Relaxed structures from a DFT study of these cases:
- a 2-atom Au cluster on bare TiN(111), ending in Ti
- a single Au adatom on bare TiN(111), ending in Ti
- a 3-atom Au cluster on bare TiN(111), ending in Ti
- a 4-atom Au cluster on bare TiN(111), ending in Ti
- a 5-atom Au cluster on bare TiN(111), ending in Ti
- a 6-atom Au cluster on bare TiN(111), ending in Ti

They can include metastable forms and reference structures, such as a clean host or a free molecule. Learned potentials proposed many of the starting structures, and made any amorphous part.

A slab (Au5N36O12Ti48, net moment 3.3 μB), relaxed in RPBE with the first 48 atoms held:
101
Lattice="10.3475 0 0 -5.1737 8.9612 0 0 0 26.7" pbc="T T F"
O 1.725 0 2
O 6.898 0 2
O -0.862 1.494 2
O 4.311 1.494 2
O 1.725 2.987 2
O 6.898 2.987 2
O -0.862 4.481 2
O 4.311 4.481 2
O -3.449 5.974 2
O 1.725 5.974 2
O -0.862 7.468 2
O 4.311 7.468 2
Ti 3.449 0 2.95
Ti 8.623 0 2.95
Ti 0.862 1.494 2.95
Ti 6.036 1.494 2.95
Ti -1.725 2.987 2.95
Ti 3.449 2.987 2.95
Ti 0.862 4.481 2.95
Ti 6.036 4.481 2.95
Ti -1.725 5.974 2.95
Ti 3.449 5.974 2.95
Ti -4.312 7.468 2.95
Ti 0.862 7.468 2.95
N 0 0 4.17
N 5.174 0 4.17
N 2.587 1.494 4.17
N 7.761 1.494 4.17
N 0 2.987 4.17
N 5.174 2.987 4.17
N -2.587 4.481 4.17
N 2.587 4.481 4.17
N 0 5.974 4.17
N 5.174 5.974 4.17
N -2.587 7.468 4.17
N 2.587 7.468 4.17
Ti 1.725 0 5.389
Ti 6.898 0 5.389
Ti -0.862 1.494 5.389
Ti 4.311 1.494 5.389
Ti 1.725 2.987 5.389
Ti 6.898 2.987 5.389
Ti -0.862 4.481 5.389
Ti 4.311 4.481 5.389
Ti -3.449 5.974 5.389
Ti 1.725 5.974 5.389
Ti -0.862 7.468 5.389
Ti 4.311 7.468 5.389
N 3.449 0 6.659
N 8.624 0 6.662
N 0.861 1.494 6.66
N 6.037 1.492 6.658
N -1.723 2.985 6.659
N 3.449 2.987 6.658
N 0.862 4.48 6.658
N 6.036 4.481 6.658
N -1.725 5.974 6.658
N 3.451 5.977 6.659
N 0.864 7.469 6.658
N 6.034 7.468 6.66
Ti 5.171 0 7.909
Ti 10.343 0 7.927
Ti 2.586 1.496 7.913
Ti 7.765 1.49 7.926
Ti 0 2.987 7.921
Ti 5.173 2.987 7.908
Ti -2.586 4.478 7.91
Ti 2.588 4.484 7.91
Ti 0 5.974 7.908
Ti 5.173 5.974 7.921
Ti -2.587 7.465 7.913
Ti 2.591 7.472 7.926
N 1.734 0 9.152
N 6.892 0 9.172
N -0.86 1.499 9.187
N 4.293 1.495 9.152
N 1.732 3 9.16
N 6.897 2.97 9.15
N -0.855 4.492 9.163
N 4.319 4.47 9.163
N -3.442 5.962 9.16
N 1.723 5.991 9.15
N -0.88 7.467 9.152
N 4.314 7.463 9.187
Ti 3.444 0 10.304
Ti 8.615 0 10.346
Ti 0.886 1.498 10.296
Ti 6.011 1.495 10.283
Ti -1.732 3.007 10.303
Ti 3.448 2.987 10.307
Ti 0.878 4.504 10.292
Ti 6.052 4.457 10.292
Ti -1.726 5.975 10.307
Ti 3.441 5.954 10.303
Ti -4.288 7.464 10.296
Ti 0.837 7.467 10.283
Au 7.658 1.571 12.423
Au 0.056 3.046 12.398
Au 5.231 5.916 12.398
Au 2.485 7.391 12.423
Au 0.168 0 12.459

A slab (Au5N36O12Ti48, net moment 6.4 μB), relaxed in r2SCAN+rVV10 with the first 48 atoms held:
101
Lattice="10.3475 0 0 -5.1737 8.9612 0 0 0 26.7" pbc="T T F"
O 1.725 0 2
O 6.898 0 2
O -0.862 1.494 2
O 4.311 1.494 2
O 1.725 2.987 2
O 6.898 2.987 2
O -0.862 4.481 2
O 4.311 4.481 2
O -3.449 5.974 2
O 1.725 5.974 2
O -0.862 7.468 2
O 4.311 7.468 2
Ti 3.449 0 2.95
Ti 8.623 0 2.95
Ti 0.862 1.494 2.95
Ti 6.036 1.494 2.95
Ti -1.725 2.987 2.95
Ti 3.449 2.987 2.95
Ti 0.862 4.481 2.95
Ti 6.036 4.481 2.95
Ti -1.725 5.974 2.95
Ti 3.449 5.974 2.95
Ti -4.312 7.468 2.95
Ti 0.862 7.468 2.95
N 0 0 4.17
N 5.174 0 4.17
N 2.587 1.494 4.17
N 7.761 1.494 4.17
N 0 2.987 4.17
N 5.174 2.987 4.17
N -2.587 4.481 4.17
N 2.587 4.481 4.17
N 0 5.974 4.17
N 5.174 5.974 4.17
N -2.587 7.468 4.17
N 2.587 7.468 4.17
Ti 1.725 0 5.389
Ti 6.898 0 5.389
Ti -0.862 1.494 5.389
Ti 4.311 1.494 5.389
Ti 1.725 2.987 5.389
Ti 6.898 2.987 5.389
Ti -0.862 4.481 5.389
Ti 4.311 4.481 5.389
Ti -3.449 5.974 5.389
Ti 1.725 5.974 5.389
Ti -0.862 7.468 5.389
Ti 4.311 7.468 5.389
N 3.45 0.002 6.63
N 8.623 0.002 6.627
N 0.864 1.495 6.63
N 6.036 1.493 6.628
N -1.722 2.983 6.629
N 3.449 2.987 6.625
N 0.862 4.481 6.628
N 6.037 4.476 6.625
N -1.723 5.975 6.627
N 3.445 5.973 6.625
N -4.31 7.47 6.626
N 0.857 7.468 6.629
Ti 5.171 5.969 7.848
Ti -0.001 0.006 7.861
Ti 5.173 0.004 7.875
Ti 2.588 1.495 7.869
Ti 7.761 1.493 7.868
Ti 0.003 2.988 7.875
Ti 5.169 2.986 7.868
Ti -2.578 4.478 7.856
Ti 2.588 4.476 7.868
Ti -0.001 5.974 7.868
Ti -2.581 7.47 7.861
Ti 2.58 7.474 7.856
N -3.439 5.986 9.047
N 4.316 7.482 9.047
N 1.727 0.004 9.08
N -0.859 1.501 9.089
N 4.317 1.481 9.094
N 1.71 2.986 9.094
N 6.902 2.983 9.086
N -0.878 4.474 9.083
N 4.31 4.478 9.101
N 1.719 5.975 9.086
N -0.858 7.474 9.089
N 1.727 8.945 9.083
Ti 3.442 0.001 10.226
Ti 0.866 1.488 10.226
Ti 6.044 1.484 10.216
Ti 3.436 2.964 10.195
Ti 8.626 2.978 10.226
Ti 0.85 4.483 10.216
Ti 6.064 4.484 10.167
Ti -1.731 5.976 10.215
Ti 3.438 6 10.167
Ti -4.308 7.474 10.208
Ti 0.853 7.466 10.226
Ti 3.454 8.956 10.216
Au 5.254 3.092 12.236
Au 2.638 4.602 12.236
Au 6.869 5.871 12.254
Au 4.238 7.39 12.254
Au 4.742 5.226 13.943

A slab (Au5N36O12Ti48, net moment 5 μB), relaxed in RPBE with the first 48 atoms held:
101
Lattice="10.3475 0 0 -5.1737 8.9612 0 0 0 26.7" pbc="T T F"
O 1.725 0 2
O 6.898 0 2
O -0.862 1.494 2
O 4.311 1.494 2
O 1.725 2.987 2
O 6.898 2.987 2
O -0.862 4.481 2
O 4.311 4.481 2
O -3.449 5.974 2
O 1.725 5.974 2
O -0.862 7.468 2
O 4.311 7.468 2
Ti 3.449 0 2.95
Ti 8.623 0 2.95
Ti 0.862 1.494 2.95
Ti 6.036 1.494 2.95
Ti -1.725 2.987 2.95
Ti 3.449 2.987 2.95
Ti 0.862 4.481 2.95
Ti 6.036 4.481 2.95
Ti -1.725 5.974 2.95
Ti 3.449 5.974 2.95
Ti -4.312 7.468 2.95
Ti 0.862 7.468 2.95
N 0 0 4.17
N 5.174 0 4.17
N 2.587 1.494 4.17
N 7.761 1.494 4.17
N 0 2.987 4.17
N 5.174 2.987 4.17
N -2.587 4.481 4.17
N 2.587 4.481 4.17
N 0 5.974 4.17
N 5.174 5.974 4.17
N -2.587 7.468 4.17
N 2.587 7.468 4.17
Ti 1.725 0 5.389
Ti 6.898 0 5.389
Ti -0.862 1.494 5.389
Ti 4.311 1.494 5.389
Ti 1.725 2.987 5.389
Ti 6.898 2.987 5.389
Ti -0.862 4.481 5.389
Ti 4.311 4.481 5.389
Ti -3.449 5.974 5.389
Ti 1.725 5.974 5.389
Ti -0.862 7.468 5.389
Ti 4.311 7.468 5.389
N 3.45 0.003 6.661
N 8.624 0.001 6.661
N 0.864 1.496 6.661
N 6.036 1.494 6.66
N 3.449 2.987 6.661
N 8.624 2.983 6.661
N 0.862 4.481 6.66
N 6.037 4.476 6.66
N -1.725 5.976 6.661
N 3.445 5.973 6.66
N -4.31 7.471 6.662
N 0.857 7.467 6.66
Ti 0.002 0.008 7.915
Ti 5.174 0.003 7.926
Ti 2.587 1.493 7.923
Ti 7.76 1.492 7.92
Ti 0.002 2.989 7.926
Ti 5.17 2.987 7.921
Ti -2.579 4.476 7.911
Ti 2.589 4.477 7.921
Ti -0.001 5.973 7.92
Ti 5.171 5.969 7.905
Ti -2.582 7.473 7.915
Ti 2.578 7.472 7.911
N -3.44 5.983 9.131
N 4.315 7.48 9.131
N 1.726 0.003 9.168
N -0.858 1.501 9.168
N 4.314 1.483 9.172
N 1.714 2.984 9.172
N 6.903 2.984 9.164
N -0.878 4.473 9.165
N 4.311 4.479 9.179
N 1.72 5.976 9.165
N -0.859 7.476 9.168
N 1.725 8.944 9.165
Ti 3.446 0.002 10.314
Ti 0.866 1.492 10.314
Ti 6.04 1.486 10.303
Ti 3.442 2.975 10.302
Ti 8.628 2.976 10.311
Ti 0.854 4.481 10.303
Ti 6.06 4.48 10.278
Ti -1.728 5.977 10.301
Ti 3.437 5.994 10.278
Ti -4.31 7.471 10.309
Ti 0.85 7.467 10.311
Ti 3.453 8.96 10.302
Au 5.279 3.043 12.415
Au 2.583 4.6 12.415
Au 6.917 5.874 12.423
Au 4.216 7.434 12.423
Au 4.744 5.228 14.204

A slab (Au6N36O12Ti48), relaxed in PBEsol with the first 48 atoms held:
102
Lattice="10.3475 0 0 -5.1737 8.9612 0 0 0 26.7" pbc="T T F"
O 1.725 0 2
O 6.898 0 2
O -0.862 1.494 2
O 4.311 1.494 2
O 1.725 2.987 2
O 6.898 2.987 2
O -0.862 4.481 2
O 4.311 4.481 2
O -3.449 5.974 2
O 1.725 5.974 2
O -0.862 7.468 2
O 4.311 7.468 2
Ti 3.449 0 2.95
Ti 8.623 0 2.95
Ti 0.862 1.494 2.95
Ti 6.036 1.494 2.95
Ti -1.725 2.987 2.95
Ti 3.449 2.987 2.95
Ti 0.862 4.481 2.95
Ti 6.036 4.481 2.95
Ti -1.725 5.974 2.95
Ti 3.449 5.974 2.95
Ti -4.312 7.468 2.95
Ti 0.862 7.468 2.95
N 0 0 4.17
N 5.174 0 4.17
N 2.587 1.494 4.17
N 7.761 1.494 4.17
N 0 2.987 4.17
N 5.174 2.987 4.17
N -2.587 4.481 4.17
N 2.587 4.481 4.17
N 0 5.974 4.17
N 5.174 5.974 4.17
N -2.587 7.468 4.17
N 2.587 7.468 4.17
Ti 1.725 0 5.389
Ti 6.898 0 5.389
Ti -0.862 1.494 5.389
Ti 4.311 1.494 5.389
Ti 1.725 2.987 5.389
Ti 6.898 2.987 5.389
Ti -0.862 4.481 5.389
Ti 4.311 4.481 5.389
Ti -3.449 5.974 5.389
Ti 1.725 5.974 5.389
Ti -0.862 7.468 5.389
Ti 4.311 7.468 5.389
N 3.447 0.003 6.609
N 0.862 1.494 6.612
N 6.036 1.493 6.608
N -1.726 2.991 6.609
N 3.447 2.984 6.609
N 0.862 4.481 6.61
N 6.04 4.481 6.609
N -1.724 5.975 6.612
N 3.449 5.974 6.612
N -4.311 7.468 6.61
N 0.866 7.467 6.609
N 3.448 8.958 6.609
Ti 5.173 -0.001 7.833
Ti 2.579 1.493 7.841
Ti 7.761 1.493 7.832
Ti 0 2.989 7.833
Ti 5.174 2.987 7.832
Ti -2.583 4.487 7.841
Ti 2.585 4.479 7.833
Ti 0.001 5.973 7.833
Ti 5.175 5.975 7.833
Ti -2.589 7.468 7.833
Ti 2.59 7.461 7.841
Ti 5.174 8.959 7.833
N 9.483 1.494 9.035
N 4.312 4.479 9.035
N -0.862 7.469 9.035
N 4.304 1.494 9.064
N 1.706 2.989 9.066
N 6.902 2.994 9.064
N -0.851 4.496 9.067
N -3.442 5.992 9.067
N 1.732 5.957 9.066
N 4.323 7.452 9.066
N -3.468 8.959 9.066
N 1.728 8.954 9.064
Ti 8.643 0.003 10.137
Ti -1.705 2.984 10.137
Ti 3.442 3.006 10.137
Ti 6.024 4.497 10.137
Ti 0.85 7.452 10.137
Ti -1.732 8.943 10.137
Ti 0.841 1.494 10.16
Ti 6.036 1.493 10.163
Ti 0.862 4.481 10.169
Ti -1.714 5.993 10.16
Ti 3.46 5.956 10.16
Ti -4.311 7.468 10.169
Au 2.65 1.494 12.152
Au 7.787 1.494 12.226
Au 5.16 3.01 12.226
Au 7.729 4.426 12.152
Au 2.555 7.522 12.152
Au -0.012 8.94 12.227

A slab (Au6N36O12Ti48), relaxed in PBEsol with the first 48 atoms held:
102
Lattice="10.3475 0 0 -5.1737 8.9612 0 0 0 26.7" pbc="T T F"
O 1.725 0 2
O 6.898 0 2
O -0.862 1.494 2
O 4.311 1.494 2
O 1.725 2.987 2
O 6.898 2.987 2
O -0.862 4.481 2
O 4.311 4.481 2
O -3.449 5.974 2
O 1.725 5.974 2
O -0.862 7.468 2
O 4.311 7.468 2
Ti 3.449 0 2.95
Ti 8.623 0 2.95
Ti 0.862 1.494 2.95
Ti 6.036 1.494 2.95
Ti -1.725 2.987 2.95
Ti 3.449 2.987 2.95
Ti 0.862 4.481 2.95
Ti 6.036 4.481 2.95
Ti -1.725 5.974 2.95
Ti 3.449 5.974 2.95
Ti -4.312 7.468 2.95
Ti 0.862 7.468 2.95
N 0 0 4.17
N 5.174 0 4.17
N 2.587 1.494 4.17
N 7.761 1.494 4.17
N 0 2.987 4.17
N 5.174 2.987 4.17
N -2.587 4.481 4.17
N 2.587 4.481 4.17
N 0 5.974 4.17
N 5.174 5.974 4.17
N -2.587 7.468 4.17
N 2.587 7.468 4.17
Ti 1.725 0 5.389
Ti 6.898 0 5.389
Ti -0.862 1.494 5.389
Ti 4.311 1.494 5.389
Ti 1.725 2.987 5.389
Ti 6.898 2.987 5.389
Ti -0.862 4.481 5.389
Ti 4.311 4.481 5.389
Ti -3.449 5.974 5.389
Ti 1.725 5.974 5.389
Ti -0.862 7.468 5.389
Ti 4.311 7.468 5.389
N 3.449 0 6.614
N 8.618 0 6.613
N 0.858 1.493 6.613
N 6.037 1.497 6.613
N -1.725 2.987 6.611
N 3.452 2.99 6.613
N 0.865 4.476 6.613
N 6.038 4.485 6.613
N -1.722 5.971 6.613
N 3.449 5.974 6.611
N 0.864 7.464 6.613
N 6.032 7.468 6.613
Ti 5.17 0 7.832
Ti 10.335 -0.001 7.835
Ti 2.588 1.49 7.832
Ti 7.768 1.505 7.846
Ti -0.014 2.988 7.846
Ti 5.179 2.997 7.836
Ti 2.593 4.493 7.846
Ti 7.766 4.468 7.845
Ti 0.006 5.963 7.835
Ti 5.16 5.973 7.845
Ti -2.586 7.47 7.833
Ti 2.595 7.456 7.846
N 1.724 0 9.038
N 6.905 0 9.036
N 4.311 1.494 9.038
N 1.721 2.993 9.036
N 6.895 5.968 9.036
N -0.863 7.467 9.038
N 9.474 1.504 9.074
N 6.912 2.991 9.075
N -0.866 4.466 9.074
N 4.308 4.495 9.075
N 1.738 5.97 9.074
N 4.301 7.458 9.074
Ti 0.849 1.485 10.143
Ti 6.035 1.51 10.144
Ti 3.463 2.994 10.144
Ti -1.71 5.967 10.144
Ti 0.861 7.451 10.143
Ti 6.022 7.477 10.144
Ti 3.449 0 10.169
Ti 8.619 0 10.162
Ti -1.725 2.987 10.177
Ti 0.864 4.477 10.162
Ti 6.038 4.485 10.161
Ti 3.449 5.974 10.177
Au 1.697 0 12.233
Au 4.324 1.516 12.234
Au 1.756 2.93 12.158
Au -3.417 6.03 12.158
Au -0.85 7.445 12.234
Au 1.659 8.96 12.158

A slab (Au6N36O12Ti48), relaxed in PBEsol with the first 48 atoms held:
102
Lattice="10.3475 0 0 -5.1737 8.9612 0 0 0 26.7" pbc="T T F"
O 1.725 0 2
O 6.898 0 2
O -0.862 1.494 2
O 4.311 1.494 2
O 1.725 2.987 2
O 6.898 2.987 2
O -0.862 4.481 2
O 4.311 4.481 2
O -3.449 5.974 2
O 1.725 5.974 2
O -0.862 7.468 2
O 4.311 7.468 2
Ti 3.449 0 2.95
Ti 8.623 0 2.95
Ti 0.862 1.494 2.95
Ti 6.036 1.494 2.95
Ti -1.725 2.987 2.95
Ti 3.449 2.987 2.95
Ti 0.862 4.481 2.95
Ti 6.036 4.481 2.95
Ti -1.725 5.974 2.95
Ti 3.449 5.974 2.95
Ti -4.312 7.468 2.95
Ti 0.862 7.468 2.95
N 0 0 4.17
N 5.174 0 4.17
N 2.587 1.494 4.17
N 7.761 1.494 4.17
N 0 2.987 4.17
N 5.174 2.987 4.17
N -2.587 4.481 4.17
N 2.587 4.481 4.17
N 0 5.974 4.17
N 5.174 5.974 4.17
N -2.587 7.468 4.17
N 2.587 7.468 4.17
Ti 1.725 0 5.389
Ti 6.898 0 5.389
Ti -0.862 1.494 5.389
Ti 4.311 1.494 5.389
Ti 1.725 2.987 5.389
Ti 6.898 2.987 5.389
Ti -0.862 4.481 5.389
Ti 4.311 4.481 5.389
Ti -3.449 5.974 5.389
Ti 1.725 5.974 5.389
Ti -0.862 7.468 5.389
Ti 4.311 7.468 5.389
N 0.858 1.492 6.611
N 6.037 1.499 6.609
N -1.725 2.994 6.614
N 3.449 2.99 6.608
N 0.864 4.476 6.611
N 6.037 4.484 6.613
N -1.723 5.973 6.613
N 3.455 5.972 6.612
N 0.867 7.463 6.612
N 6.03 7.468 6.612
N -1.729 8.959 6.608
N 3.448 8.96 6.613
Ti 5.172 0.004 7.818
Ti 2.587 1.495 7.83
Ti 7.769 1.502 7.832
Ti -0.004 2.986 7.85
Ti 5.169 2.991 7.836
Ti -2.587 4.487 7.848
Ti 2.584 4.488 7.84
Ti 0.007 5.96 7.835
Ti 5.178 5.977 7.85
Ti -2.596 7.459 7.831
Ti 2.597 7.459 7.837
Ti 5.167 8.959 7.844
N -0.859 7.454 9.014
N -3.452 8.943 9.048
N 1.736 8.95 9.017
N 4.311 1.496 9.059
N 9.466 1.5 9.077
N 1.715 2.995 9.064
N 6.893 2.996 9.057
N -0.861 4.475 9.075
N 4.312 4.494 9.067
N -3.446 5.993 9.079
N 1.737 5.978 9.067
N 4.315 7.46 9.075
Ti 0.875 1.482 10.143
Ti 6.053 1.495 10.116
Ti 3.447 2.991 10.148
Ti 0.862 7.463 10.148
Ti -1.738 8.949 10.112
Ti 8.615 2.996 10.172
Ti 0.861 4.488 10.162
Ti 6.029 4.479 10.161
Ti -1.711 5.99 10.166
Ti 3.452 5.974 10.16
Ti 6.029 7.472 10.163
Ti 3.432 8.954 10.166
Au 6.844 0.099 12.187
Au 2.607 1.37 12.212
Au 0.075 2.938 12.162
Au 5.234 2.876 12.175
Au -0.958 7.59 12.184
Au 4.741 0.761 13.867

A slab (Au6N36O12Ti48), relaxed in PBEsol with the first 48 atoms held:
102
Lattice="10.3475 0 0 -5.1737 8.9612 0 0 0 26.7" pbc="T T F"
O 1.725 0 2
O 6.898 0 2
O -0.862 1.494 2
O 4.311 1.494 2
O 1.725 2.987 2
O 6.898 2.987 2
O -0.862 4.481 2
O 4.311 4.481 2
O -3.449 5.974 2
O 1.725 5.974 2
O -0.862 7.468 2
O 4.311 7.468 2
Ti 3.449 0 2.95
Ti 8.623 0 2.95
Ti 0.862 1.494 2.95
Ti 6.036 1.494 2.95
Ti -1.725 2.987 2.95
Ti 3.449 2.987 2.95
Ti 0.862 4.481 2.95
Ti 6.036 4.481 2.95
Ti -1.725 5.974 2.95
Ti 3.449 5.974 2.95
Ti -4.312 7.468 2.95
Ti 0.862 7.468 2.95
N 0 0 4.17
N 5.174 0 4.17
N 2.587 1.494 4.17
N 7.761 1.494 4.17
N 0 2.987 4.17
N 5.174 2.987 4.17
N -2.587 4.481 4.17
N 2.587 4.481 4.17
N 0 5.974 4.17
N 5.174 5.974 4.17
N -2.587 7.468 4.17
N 2.587 7.468 4.17
Ti 1.725 0 5.389
Ti 6.898 0 5.389
Ti -0.862 1.494 5.389
Ti 4.311 1.494 5.389
Ti 1.725 2.987 5.389
Ti 6.898 2.987 5.389
Ti -0.862 4.481 5.389
Ti 4.311 4.481 5.389
Ti -3.449 5.974 5.389
Ti 1.725 5.974 5.389
Ti -0.862 7.468 5.389
Ti 4.311 7.468 5.389
N 3.453 0.005 6.613
N 8.624 -0.001 6.612
N 0.865 1.499 6.613
N 6.037 1.491 6.612
N 3.448 2.985 6.611
N 8.623 2.98 6.612
N 0.859 4.48 6.612
N 6.04 4.476 6.608
N -1.726 5.975 6.612
N 3.443 5.976 6.608
N -4.308 7.474 6.613
N 0.856 7.464 6.612
Ti 0.001 0.016 7.836
Ti 2.585 1.49 7.848
Ti 7.762 1.484 7.844
Ti -0.007 2.985 7.849
Ti 5.168 2.987 7.836
Ti -2.576 4.474 7.831
Ti 2.589 4.476 7.837
Ti -0.01 5.971 7.844
Ti 5.172 5.971 7.816
Ti -2.574 7.477 7.836
Ti 2.575 7.474 7.831
Ti 0.002 8.954 7.849
N -3.439 5.987 9.015
N 4.317 7.483 9.014
N 1.727 0.005 9.073
N 4.317 1.478 9.07
N 9.476 1.5 9.072
N 1.708 2.985 9.07
N 6.905 2.978 9.054
N -0.881 4.471 9.074
N 4.317 4.491 9.053
N 1.713 5.976 9.055
N -0.852 7.463 9.072
N 1.725 8.94 9.074
Ti 3.452 2.992 10.147
Ti 6.056 4.479 10.112
Ti 3.438 5.991 10.112
Ti 0.857 1.492 10.17
Ti 6.041 1.496 10.159
Ti 8.614 2.978 10.162
Ti 0.862 4.487 10.159
Ti -1.741 5.976 10.157
Ti -4.309 7.472 10.159
Ti 0.859 7.456 10.163
Ti 3.459 8.948 10.157
Ti -1.723 8.956 10.17
Au 2.632 1.573 12.174
Au 5.274 3.083 12.198
Au 2.62 4.615 12.198
Au 6.837 5.847 12.185
Au 4.233 7.351 12.185
Au 4.732 5.211 13.873

A slab (Au6N36O12Ti48, net moment 3.6 μB), relaxed in r2SCAN+rVV10 with the first 48 atoms held:
102
Lattice="10.3475 0 0 -5.1737 8.9612 0 0 0 26.7" pbc="T T F"
O 1.725 0 2
O 6.898 0 2
O -0.862 1.494 2
O 4.311 1.494 2
O 1.725 2.987 2
O 6.898 2.987 2
O -0.862 4.481 2
O 4.311 4.481 2
O -3.449 5.974 2
O 1.725 5.974 2
O -0.862 7.468 2
O 4.311 7.468 2
Ti 3.449 0 2.95
Ti 8.623 0 2.95
Ti 0.862 1.494 2.95
Ti 6.036 1.494 2.95
Ti -1.725 2.987 2.95
Ti 3.449 2.987 2.95
Ti 0.862 4.481 2.95
Ti 6.036 4.481 2.95
Ti -1.725 5.974 2.95
Ti 3.449 5.974 2.95
Ti -4.312 7.468 2.95
Ti 0.862 7.468 2.95
N 0 0 4.17
N 5.174 0 4.17
N 2.587 1.494 4.17
N 7.761 1.494 4.17
N 0 2.987 4.17
N 5.174 2.987 4.17
N -2.587 4.481 4.17
N 2.587 4.481 4.17
N 0 5.974 4.17
N 5.174 5.974 4.17
N -2.587 7.468 4.17
N 2.587 7.468 4.17
Ti 1.725 0 5.389
Ti 6.898 0 5.389
Ti -0.862 1.494 5.389
Ti 4.311 1.494 5.389
Ti 1.725 2.987 5.389
Ti 6.898 2.987 5.389
Ti -0.862 4.481 5.389
Ti 4.311 4.481 5.389
Ti -3.449 5.974 5.389
Ti 1.725 5.974 5.389
Ti -0.862 7.468 5.389
Ti 4.311 7.468 5.389
N 3.449 0.002 6.624
N 0.864 1.494 6.625
N 6.036 1.494 6.627
N -1.726 2.989 6.624
N 3.449 2.985 6.624
N 0.862 4.481 6.623
N 6.038 4.48 6.624
N -1.726 5.973 6.625
N 3.448 5.976 6.625
N -4.312 7.468 6.623
N 0.865 7.468 6.624
N 3.448 8.96 6.624
Ti 0.001 0 7.856
Ti 5.175 0.002 7.865
Ti 2.585 1.494 7.866
Ti 7.759 1.494 7.865
Ti 0.001 2.987 7.856
Ti 5.175 2.986 7.865
Ti -2.586 4.482 7.866
Ti 2.586 4.482 7.856
Ti -0.001 5.973 7.856
Ti 5.173 5.975 7.856
Ti -2.587 7.467 7.856
Ti 2.588 7.466 7.866
N 1.708 0.002 9.083
N 4.301 1.494 9.104
N 9.481 1.494 9.056
N 1.708 2.985 9.084
N 6.904 2.997 9.104
N -0.856 4.496 9.083
N 4.313 4.477 9.056
N -3.439 5.987 9.083
N 1.734 5.961 9.084
N -0.86 7.471 9.056
N 4.318 7.453 9.083
N 1.73 8.952 9.104
Ti 8.655 0.003 10.19
Ti 0.827 1.494 10.214
Ti 6.036 1.494 10.223
Ti -1.692 2.985 10.19
Ti 3.435 3.016 10.19
Ti 0.862 4.481 10.226
Ti 6.018 4.508 10.19
Ti 3.467 5.944 10.214
Ti -1.707 6.005 10.214
Ti 0.844 7.441 10.191
Ti -4.311 7.468 10.226
Ti -1.739 8.932 10.19
Au 2.621 1.494 12.207
Au 7.744 4.451 12.207
Au 2.569 7.498 12.207
Au 7.804 1.494 12.284
Au 5.152 3.025 12.284
Au -0.021 8.924 12.285

A slab (Au6N36O12Ti48, net moment 2.5 μB), relaxed in RPBE with the first 48 atoms held:
102
Lattice="10.3475 0 0 -5.1737 8.9612 0 0 0 26.7" pbc="T T F"
O 1.725 0 2
O 6.898 0 2
O -0.862 1.494 2
O 4.311 1.494 2
O 1.725 2.987 2
O 6.898 2.987 2
O -0.862 4.481 2
O 4.311 4.481 2
O -3.449 5.974 2
O 1.725 5.974 2
O -0.862 7.468 2
O 4.311 7.468 2
Ti 3.449 0 2.95
Ti 8.623 0 2.95
Ti 0.862 1.494 2.95
Ti 6.036 1.494 2.95
Ti -1.725 2.987 2.95
Ti 3.449 2.987 2.95
Ti 0.862 4.481 2.95
Ti 6.036 4.481 2.95
Ti -1.725 5.974 2.95
Ti 3.449 5.974 2.95
Ti -4.312 7.468 2.95
Ti 0.862 7.468 2.95
N 0 0 4.17
N 5.174 0 4.17
N 2.587 1.494 4.17
N 7.761 1.494 4.17
N 0 2.987 4.17
N 5.174 2.987 4.17
N -2.587 4.481 4.17
N 2.587 4.481 4.17
N 0 5.974 4.17
N 5.174 5.974 4.17
N -2.587 7.468 4.17
N 2.587 7.468 4.17
Ti 1.725 0 5.389
Ti 6.898 0 5.389
Ti -0.862 1.494 5.389
Ti 4.311 1.494 5.389
Ti 1.725 2.987 5.389
Ti 6.898 2.987 5.389
Ti -0.862 4.481 5.389
Ti 4.311 4.481 5.389
Ti -3.449 5.974 5.389
Ti 1.725 5.974 5.389
Ti -0.862 7.468 5.389
Ti 4.311 7.468 5.389
N 3.45 0.003 6.659
N 8.62 0 6.659
N 0.863 1.494 6.658
N 6.036 1.494 6.66
N 3.45 2.984 6.659
N 8.62 2.988 6.659
N 0.862 4.481 6.657
N 6.038 4.479 6.659
N -1.725 5.974 6.658
N 3.449 5.975 6.659
N -4.312 7.468 6.657
N 0.864 7.47 6.659
Ti 5.175 0.003 7.925
Ti 2.585 1.494 7.919
Ti 7.757 1.494 7.924
Ti -0.002 2.989 7.909
Ti 5.175 2.984 7.924
Ti -2.586 4.482 7.919
Ti 2.586 4.478 7.909
Ti 0.003 5.976 7.908
Ti 5.177 5.973 7.908
Ti -2.587 7.471 7.908
Ti 2.588 7.466 7.919
Ti 5.171 8.959 7.908
N 9.475 1.494 9.14
N 4.316 4.472 9.141
N -0.857 7.476 9.141
N 1.707 -0.001 9.162
N 4.307 1.494 9.182
N 1.707 2.988 9.162
N 6.9 2.991 9.182
N -0.853 4.495 9.162
N -3.441 5.99 9.162
N 1.733 5.959 9.162
N 4.321 7.453 9.162
N 1.727 8.958 9.182
Ti 0.83 1.494 10.29
Ti -1.704 2.993 10.293
Ti 3.434 3.002 10.293
Ti 0.862 4.481 10.316
Ti 6.03 4.501 10.293
Ti 3.465 5.946 10.29
Ti -1.708 6.002 10.29
Ti 0.857 7.447 10.293
Ti -4.311 7.468 10.315
Ti -1.739 8.946 10.293
Ti 3.47 8.956 10.293
Ti 6.036 1.494 10.352
Au 2.521 1.494 12.393
Au -2.554 4.538 12.393
Au 2.62 7.411 12.393
Au 7.891 1.494 12.461
Au 5.109 3.1 12.462
Au -0.065 8.849 12.462
